Relaxed structures: In0.25Ga0.75As0.25Sb0.75/In0.0625Ga0.9375As0.5Sb0.5 on GaSb(001)

Each layer is strained to the substrate's lattice, and an alloy is one quasirandom cell.

Bulk In0.0625Ga0.9375As0.5Sb0.5, strained in its (001) plane (8 As, 15 Ga, 1 In and 8 Sb atoms), relaxed in r2SCAN+rVV10:
32
Lattice="8.6394 0 0 0 8.6394 0 0 0 11.4238" pbc="T T T"
Ga 4.327 4.315 0.516
Ga 4.414 0.01 0.614
Ga 8.637 4.195 0.595
In 8.53 0.112 0.714
Sb 2.19 4.279 2.087
Sb 6.453 4.291 2.087
Sb 2.271 0.026 2.17
As 6.344 0.035 2.161
Ga 6.448 6.58 3.489
Ga 6.348 2.067 3.593
Ga 2.176 6.456 3.595
Ga 2.295 2.17 3.699
Sb 8.61 2.131 5.046
Sb 8.6 6.512 5.046
As 4.358 2.137 5.084
Sb 4.35 6.487 5.077
Ga 4.435 4.206 6.441
Ga 4.331 0.1 6.535
Ga 8.514 4.317 6.527
Ga 8.635 0.008 6.62
As 2.193 0.035 7.907
As 6.453 0.028 7.911
Sb 2.198 4.303 7.872
As 6.432 4.293 7.897
Ga 6.368 6.477 9.184
Ga 2.186 2.078 9.334
Ga 6.455 2.166 9.259
Ga 2.294 6.581 9.258
As 8.616 2.209 10.563
Sb 8.627 6.424 10.591
As 4.347 2.132 10.652
As 4.356 6.513 10.655

A superlattice of the two layers (18 As, 39 Ga, 9 In and 30 Sb atoms), relaxed in r2SCAN:
96
Lattice="8.6394 0 0 0 8.6394 0 0 0 35.4252" pbc="T T T"
In 4.413 0.072 0.825
Ga 4.271 4.261 0.844
Ga 0.057 4.335 0.934
In 8.501 8.635 0.997
As 2.209 4.388 2.273
Sb 6.437 4.29 2.384
Sb 2.201 8.548 2.459
As 6.389 0.017 2.555
Ga 6.35 6.525 3.843
Ga 6.375 2.1 3.919
In 2.259 2.283 3.883
Ga 2.285 6.337 3.851
Sb 8.621 6.448 5.247
As 4.337 6.441 5.298
As 4.407 2.159 5.41
Sb 8.557 2.154 5.395
Ga 4.375 4.331 6.693
Ga 4.346 8.592 6.696
Ga 8.591 4.347 6.82
Ga 8.625 8.579 6.817
Sb 2.186 4.385 8.199
Sb 2.188 8.543 8.234
Sb 6.456 4.327 8.314
Sb 6.464 8.619 8.35
Ga 2.171 6.456 9.82
In 2.159 2.152 9.854
Ga 6.467 2.198 9.865
Ga 6.473 6.435 9.853
Sb 4.321 6.409 11.34
Sb 0.001 6.407 11.364
Sb 4.397 2.239 11.47
Sb 8.552 2.243 11.492
Ga 4.251 4.375 12.983
In 4.446 8.597 13.033
Ga 0.069 4.372 13.059
In 8.495 8.602 13.092
As 2.214 4.423 14.419
Sb 6.427 4.352 14.494
Sb 2.181 8.539 14.597
As 6.435 8.617 14.734
Ga 6.364 2.132 16
In 2.288 2.29 15.999
Ga 2.284 6.351 16.024
Ga 6.383 6.507 16.052
Sb 0.012 6.375 17.441
As 4.431 2.168 17.535
Sb 8.548 2.253 17.451
As 4.339 6.461 17.475
Ga 4.379 4.331 18.834
Ga 4.382 8.628 18.867
In 8.562 0.005 19.046
Ga 8.6 4.305 19.034
As 6.328 0.012 20.433
Sb 2.222 4.298 20.403
Sb 2.294 0.022 20.495
Sb 6.428 4.333 20.487
Ga 6.418 6.617 21.849
Ga 6.347 2.05 21.891
Ga 2.202 6.458 21.927
Ga 2.302 2.183 22.004
Sb 8.613 2.129 23.343
As 4.362 2.135 23.392
Sb 4.342 6.499 23.438
Sb 8.605 6.522 23.352
Ga 4.438 4.201 24.764
Ga 8.514 4.319 24.824
Ga 0 0.013 24.924
Ga 4.327 0.114 24.858
As 2.19 0.044 26.208
As 6.458 0.034 26.208
Sb 2.194 4.305 26.186
As 6.44 4.294 26.206
Ga 6.373 6.489 27.48
Ga 2.183 2.072 27.635
Ga 6.46 2.161 27.557
Ga 2.292 6.6 27.56
As 4.349 2.125 28.939
As 8.615 2.192 28.853
Sb 8.626 6.444 28.891
As 4.36 6.529 28.947
Ga 4.314 4.316 30.196
Ga 0.01 4.191 30.267
Ga 4.428 0.019 30.356
In 8.508 0.121 30.465
Sb 6.458 4.285 31.714
Sb 2.183 4.281 31.766
Sb 2.269 0.039 31.889
As 6.34 0.053 31.956
Ga 6.457 6.503 33.169
Ga 6.345 2.167 33.329
Ga 2.153 6.454 33.274
Ga 2.293 2.19 33.402
Sb 4.343 6.384 34.718
Sb 8.591 6.423 34.738
Sb 8.628 2.23 34.771
As 4.332 2.271 34.799
